Relaxed structures: La2AsSe

Films of La2AsSe with (001) faces were cut to different thicknesses. Each has the bulk's composition, and bare surfaces. The in-plane lattice was held at the bulk's, and all atoms relaxed.

La2AsSe (I41/amd), relaxed in r2SCAN+SOC:
{"group": "I4_1/amd", "origin": 2, "cell": {"a": 6.146, "c": 12.324}, "sites": [["As", "4b", 0, 0.25, 0.375], ["La", "8e", 0, 0.25, 0.1293], ["Se", "4a", 0, 0.25, 0.875]]}

The (001) surface of La2AsSe (I41/amd), 6.1 Å film, relaxed in r2SCAN:
8
Lattice="6.1463 0 0 0 6.1463 0 0 0 16.1122" pbc="T T F"
Se 3.073 0 6.405
As 0 3.073 6.472
La 0 0 6.656
La 3.073 3.073 6.67
La 3.073 0 9.442
La 0 3.073 9.456
As 0 0 9.64
Se 3.073 3.073 9.707

The (001) surface of La2AsSe (I41/amd), 6.1 Å film, relaxed in PBEsol:
8
Lattice="6.0604 0 0 0 6.0604 0 0 0 16.1122" pbc="T T F"
Se 3.03 0 6.421
As 0 3.03 6.492
La 0 0 6.664
La 3.03 3.03 6.691
La 3.03 0 9.421
La 0 3.03 9.448
As 0 0 9.621
Se 3.03 3.03 9.691

The (001) surface of La2AsSe (I41/amd), 6.1 Å film, relaxed in r2SCAN+SOC:
8
Lattice="6.1461 0 0 0 6.1461 0 0 0 16.1122" pbc="T T F"
Se 3.073 0 6.406
As 0 3.073 6.47
La 0 0 6.657
La 3.073 3.073 6.669
La 3.073 0 9.443
La 0 3.073 9.455
As 0 0 9.642
Se 3.073 3.073 9.706

The (001) surface of La2AsSe (I41/amd), 9.1 Å film, relaxed in r2SCAN:
12
Lattice="6.1463 0 0 0 6.1463 0 0 0 19.148" pbc="T T F"
Se 3.073 0 6.431
As 0 3.073 6.425
La 0 0 6.629
La 3.073 3.073 6.622
La 0 3.073 9.535
As 0 0 9.574
La 3.073 0 9.613
Se 3.073 3.073 9.574
La 0 0 12.519
La 3.073 3.073 12.526
As 3.073 0 12.723
Se 0 3.073 12.717

The (001) surface of La2AsSe (I41/amd), 9.1 Å film, relaxed in PBEsol:
12
Lattice="6.0604 0 0 0 6.0604 0 0 0 19.148" pbc="T T F"
Se 3.03 0 6.47
As 0 3.03 6.47
La 0 0 6.659
La 3.03 3.03 6.663
La 0 3.03 9.547
As 0 0 9.574
La 3.03 0 9.601
Se 3.03 3.03 9.574
La 0 0 12.489
La 3.03 3.03 12.485
As 3.03 0 12.678
Se 0 3.03 12.678

The (001) surface of La2AsSe (I41/amd), 9.1 Å film, relaxed in r2SCAN+SOC:
12
Lattice="6.1461 0 0 0 6.1461 0 0 0 19.148" pbc="T T F"
Se 3.073 0 6.431
As 0 3.073 6.424
La 0 0 6.629
La 3.073 3.073 6.622
La 0 3.073 9.535
As 0 0 9.574
La 3.073 0 9.613
Se 3.073 3.073 9.574
La 0 0 12.519
La 3.073 3.073 12.526
As 3.073 0 12.724
Se 0 3.073 12.718

The (001) surface of La2AsSe (I41/amd), 12.1 Å film, relaxed in r2SCAN:
16
Lattice="6.1463 0 0 0 6.1463 0 0 0 22.1839" pbc="T T F"
Se 3.073 0 6.412
As 0 3.073 6.427
La 0 0 6.624
La 3.073 3.073 6.601
As 0 0 9.541
La 0 3.073 9.538
La 3.073 0 9.61
Se 3.073 3.073 9.557
La 0 0 12.574
As 3.073 0 12.643
Se 0 3.073 12.627
La 3.073 3.073 12.646
La 3.073 0 15.56
La 0 3.073 15.583
Se 0 0 15.772
As 3.073 3.073 15.757

The (001) surface of La2AsSe (I41/amd), 12.1 Å film, relaxed in PBEsol:
16
Lattice="6.0604 0 0 0 6.0604 0 0 0 22.1839" pbc="T T F"
Se 3.03 0 6.472
As 0 3.03 6.494
La 0 0 6.673
La 3.03 3.03 6.663
As 0 0 9.562
La 3.03 0 9.617
La 0 3.03 9.568
Se 3.03 3.03 9.581
La 0 0 12.567
As 3.03 0 12.622
Se 0 3.03 12.603
La 3.03 3.03 12.615
La 3.03 0 15.511
La 0 3.03 15.521
Se 0 0 15.712
As 3.03 3.03 15.69

The (001) surface of La2AsSe (I41/amd), 12.1 Å film, relaxed in r2SCAN+SOC:
16
Lattice="6.1461 0 0 0 6.1461 0 0 0 22.1839" pbc="T T F"
Se 3.073 0 6.412
As 0 3.073 6.426
La 0 0 6.624
La 3.073 3.073 6.601
As 0 0 9.541
La 0 3.073 9.537
La 3.073 0 9.609
Se 3.073 3.073 9.558
La 0 0 12.575
As 3.073 0 12.643
Se 0 3.073 12.626
La 3.073 3.073 12.647
La 3.073 0 15.56
La 0 3.073 15.582
Se 0 0 15.772
As 3.073 3.073 15.758
